Relaxed structures from a DFT study of the aqueous oxidation of the Si-Si bond of Si(OSiH3)(SiH3)(OH)-SiH3 (a cluster model of silicon with oxygen) by peracetic acid; 3 further explicit waters

They can include metastable forms and fragments. Learned potentials proposed many of the starting structures.

The reactants' complex (2 C, 20 H, 8 O and 4 Si atoms, singlet), relaxed in B3LYP-D4 in a continuum of water:
34
pbc="F F F"
O 0.569 1.262 0.222
Si -1.037 1.283 0.58
Si -1.215 1.727 2.885
O -1.714 -0.199 0.226
Si -2.445 -1.509 0.928
Si -2.175 2.814 -0.8
O 1.083 -2.601 -1.187
O 0.865 -2.259 0.184
C 1.898 -1.592 0.74
C 1.651 -1.366 2.199
O 2.896 -1.264 0.131
O 3.379 -0.504 -2.498
O -0.595 -0.961 -2.354
O 1.211 1.102 -2.394
H 2.054 0.592 -2.523
H -0.919 3.163 3.136
H -0.273 0.898 3.681
H -2.602 1.444 3.342
H -2.23 -2.677 0.048
H -1.86 -1.749 2.269
H -3.896 -1.244 1.066
H -2.006 2.431 -2.228
H -1.653 4.195 -0.617
H -3.629 2.817 -0.484
H 0.428 -1.981 -1.656
H 2.023 -0.37 2.472
H 0.59 -1.465 2.457
H 2.227 -2.121 2.759
H 1.267 1.888 -2.959
H 3.197 -0.927 -1.629
H -1.155 -0.702 -1.599
H -0.023 -0.173 -2.511
H 3.245 -1.206 -3.152
H 0.843 1.254 -0.733

The products' complex (2 C, 20 H, 8 O and 4 Si atoms, singlet), relaxed in B3LYP-D4 in a continuum of water:
34
pbc="F F F"
O 1.834 -0.599 -1.227
Si 1.657 0.071 0.246
Si 3.771 0.499 1.142
O 0.771 -0.884 1.235
Si 0.538 -2.39 1.864
Si -0.069 2.537 1.043
O 0.82 1.489 0.109
O -2.336 0.492 -0.455
C -2.447 -0.657 0.175
C -3.069 -0.545 1.536
O -2.062 -1.728 -0.299
O -1.366 0.491 -2.86
O 0.717 2.275 -2.652
O -0.219 -1.952 -2.267
H 1.09 -1.124 -1.634
H 4.573 1.343 0.217
H 3.63 1.219 2.436
H 4.503 -0.772 1.385
H 0.466 -3.396 0.778
H -0.72 -2.381 2.639
H 1.671 -2.724 2.761
H 0.862 3.466 1.727
H -0.851 1.793 2.053
H -0.957 3.298 0.14
H 0.458 3.208 -2.697
H -2.343 -0.06 2.207
H -3.962 0.094 1.496
H -3.318 -1.538 1.929
H -0.915 -0.375 -2.943
H -1.926 0.423 -1.391
H -0.638 1.16 -2.863
H 0.856 2.098 -1.7
H -0.101 -2.865 -2.567
H -0.917 -1.967 -1.564

An intermediate (2 C, 20 H, 8 O and 4 Si atoms, singlet), relaxed in B3LYP-D4 in a continuum of water:
34
pbc="F F F"
O 1.527 1.691 -0.318
Si 0.143 0.508 0.64
Si 1.823 -1.106 0.99
O -0.67 0.405 -0.831
Si -2.256 0.674 -1.23
Si -0.176 2.395 2.017
O -1.127 -0.315 1.615
O -1.26 -1.7 1.2
C -1.497 -2.531 2.236
C -1.584 -3.95 1.757
O -1.606 -2.158 3.385
O 0.782 -0.76 -2.937
O 3.077 0.358 -2.005
O 0.309 3.584 -1.778
H 1.087 2.397 -0.872
H 1.546 -1.858 2.242
H 1.88 -2.081 -0.132
H 3.164 -0.478 1.119
H -2.289 1.037 -2.665
H -2.795 1.787 -0.413
H -3.07 -0.544 -1.01
H -0.34 3.617 1.184
H 1.037 2.576 2.859
H -1.352 2.289 2.919
H -0.447 3.92 -1.271
H -1.62 -4.018 0.663
H -0.696 -4.486 2.127
H -2.476 -4.418 2.199
H 0.247 -0.391 -2.2
H 0.74 -1.721 -2.817
H 3.482 0.932 -2.674
H 2.163 1.227 -0.942
H 2.332 -0.105 -2.467
H -0.08 3.223 -2.591
